Relaxed structures: In0.3125Ga0.6875As0.4375P0.5625/In0.4375Al0.5625P on GaAs0.9375P0.0625(001)

Each layer is strained to the substrate's lattice, and an alloy is one quasirandom cell.

Bulk In0.3125Ga0.6875As0.4375P0.5625, strained in its (001) plane (7 As, 11 Ga, 5 In and 9 P atoms), relaxed in r2SCAN+rVV10:
32
Lattice="7.9733 0 0 0 7.9733 0 0 0 11.3986" pbc="T T T"
In 0.02 0.009 0.587
Ga 7.968 3.975 0.616
Ga 3.963 7.931 0.633
Ga 3.994 4.015 0.66
P 1.969 4.002 1.91
P 6.01 3.918 2
P 2.078 7.951 2.015
As 5.902 0.077 2.121
In 1.989 2.024 3.46
Ga 5.991 2.08 3.519
In 1.941 5.943 3.513
In 6.038 5.906 3.58
As 4.058 2.113 4.993
As 7.912 1.998 5.064
As 3.963 5.88 5.089
P 0.03 5.979 5.163
In 3.956 0.033 6.528
Ga 0.041 4.02 6.487
Ga 3.94 3.973 6.532
Ga 0.03 7.94 6.499
P 1.988 3.982 7.871
As 5.977 3.998 7.876
P 1.887 7.971 7.978
As 6.082 7.961 7.994
Ga 1.939 2.029 9.234
Ga 6.03 2.031 9.307
Ga 1.986 5.937 9.277
Ga 5.978 5.94 9.35
As 3.969 1.995 10.646
P 0.016 2.107 10.595
P 0.002 5.864 10.611
P 3.982 5.965 10.668

A superlattice of the two layers (14 Al, 11 As, 15 Ga, 19 In and 37 P atoms), relaxed in r2SCAN:
96
Lattice="7.9733 0 0 0 7.9733 0 0 0 34.0254" pbc="T T T"
Ga 7.936 3.981 0.595
In 7.963 7.971 0.603
Ga 4.024 3.989 0.708
Ga 3.993 7.964 0.69
P 1.953 3.992 1.89
P 6.025 3.929 2.044
P 2.066 7.964 2.011
As 5.912 0.074 2.184
In 1.975 2.03 3.465
Ga 6.005 2.089 3.549
In 1.942 5.94 3.493
In 6.039 5.905 3.624
As 4.051 2.119 4.995
As 7.917 2 5.085
As 3.946 5.88 5.098
P 0.048 5.98 5.167
In 3.954 0.038 6.532
Ga 0.047 4.025 6.489
Ga 3.935 3.973 6.54
Ga 0.037 7.937 6.504
P 1.983 3.984 7.871
As 5.984 4 7.871
P 1.884 7.971 7.981
As 6.088 7.959 7.994
Ga 1.929 2.032 9.225
Ga 6.04 2.034 9.303
Ga 1.978 5.935 9.272
Ga 5.987 5.936 9.348
As 3.962 1.997 10.606
P 0.021 2.113 10.608
P 0.005 5.858 10.629
P 3.976 5.961 10.634
In 0.031 0.011 11.996
Ga 3.983 4.011 12.011
Ga 3.95 7.93 11.971
Ga 0.001 3.971 12.051
P 2.013 4 13.327
P 5.955 3.908 13.373
P 2.109 7.951 13.397
As 5.865 0.081 13.453
In 2.075 2.008 14.866
Ga 5.908 2.058 14.87
In 5.964 5.92 14.906
In 2.028 5.957 14.919
As 7.883 2 16.272
P 7.972 5.972 16.376
As 4.084 2.01 16.52
As 4.01 5.973 16.592
In 7.944 4.002 17.909
In 7.932 7.956 17.896
Al 4.026 0.009 17.962
Al 4.015 3.984 17.961
P 2.088 4.059 19.298
P 2.076 7.903 19.304
P 5.896 0.007 19.423
P 5.882 3.983 19.398
Al 5.943 2.01 20.729
Al 2.038 5.97 20.678
Al 5.939 5.966 20.709
In 2.034 2.003 20.759
P 0.005 5.883 21.947
P 7.858 2.09 22.093
P 3.983 5.981 22.075
P 4.11 1.992 22.211
Al 4.014 4.023 23.445
Al 7.939 4.028 23.437
Al 4.018 7.937 23.448
In 7.934 7.931 23.449
P 1.999 3.991 24.694
P 2.101 0.001 24.785
P 5.965 4.104 24.809
P 5.861 7.864 24.902
In 2.052 2.018 26.281
In 5.927 2.016 26.278
In 2.051 5.959 26.282
Al 5.933 5.963 26.281
P 7.869 5.978 27.598
P 0.003 1.993 27.722
P 4.105 5.968 27.793
P 3.989 1.997 27.917
Al 4.017 4.02 29.159
In 7.928 4.026 29.183
Al 4.017 7.932 29.174
In 7.938 7.93 29.183
P 2.105 4.118 30.515
P 5.849 3.991 30.64
P 2.098 7.843 30.553
P 5.868 7.966 30.662
In 2.062 2.014 31.906
Al 5.916 2.005 31.95
Al 2.052 5.956 31.978
Al 5.925 5.964 31.962
P 7.884 2.087 33.224
P 7.96 5.881 33.191
P 4.08 1.994 33.43
P 4.008 5.973 33.379
